Relaxed point defects in CuGeAsSe (R3m)

Each is one defect in a periodic cell, named by the atoms that it adds and removes. Nearby atoms may have rearranged, and its site needn't be the most stable one. Unless it was free, the lattice is the bulk crystal's, which may come from another functional.

One Cu vacancy (As12Cu11Ge12Se12), relaxed in r2SCAN:
47
Lattice="-7.8967 2.2796 -6.4414 -1.9742 -7.9785 -6.4414 9.8708 -21.6559 12.8828" pbc="T T T"
Ge -7.886 -6.842 -9.904
As -5.917 -7.973 -8.814
As -7.907 -4.565 -8.831
Cu -3.944 -11.325 -6.429
Cu -5.857 -8.011 -6.429
Se -3.95 -15.958 -5.789
Se -3.827 -9.048 -5.8
Se -5.915 -5.701 -5.79
Ge -3.943 -9.115 -3.466
Ge -1.971 -5.688 -3.463
Ge -1.974 -19.376 -3.406
Ge -1.979 -12.533 -3.414
Ge -3.937 -2.273 -3.41
As -1.987 -17.095 -2.368
As 0.001 -13.677 -2.381
As -1.971 -10.249 -2.389
As -3.939 -6.841 -2.389
As -1.967 -3.418 -2.372
Cu 0.004 -20.514 -0.003
Cu 1.967 -17.091 -0.014
Cu -0.002 -13.678 -0.007
Cu -1.973 -10.268 -0.014
Cu 0.005 -6.836 -0.016
Se -0.005 -25.212 0.645
Se 1.974 -21.677 0.654
Se -0.018 -18.226 0.654
Se 1.989 -14.806 0.657
Se 0.018 -11.391 0.657
Se 0.002 -4.552 0.651
Ge 3.945 -25.077 3.033
Ge 1.972 -21.618 3.034
Ge 3.912 -18.257 3.033
Ge 1.975 -14.817 3.036
Ge 1.976 -7.985 3.027
As 3.94 -22.789 4.074
As 1.974 -19.377 4.146
As 3.943 -15.97 4.073
As 1.984 -12.532 4.063
Cu 5.983 -26.241 6.459
Cu 3.956 -22.73 6.459
Cu 5.855 -19.411 6.457
Cu 3.885 -15.999 6.457
Se 5.917 -23.939 7.094
Se 3.827 -20.452 7.086
Se 5.916 -17.101 7.096
Ge 7.929 -20.537 9.475
As 7.899 -18.247 10.515
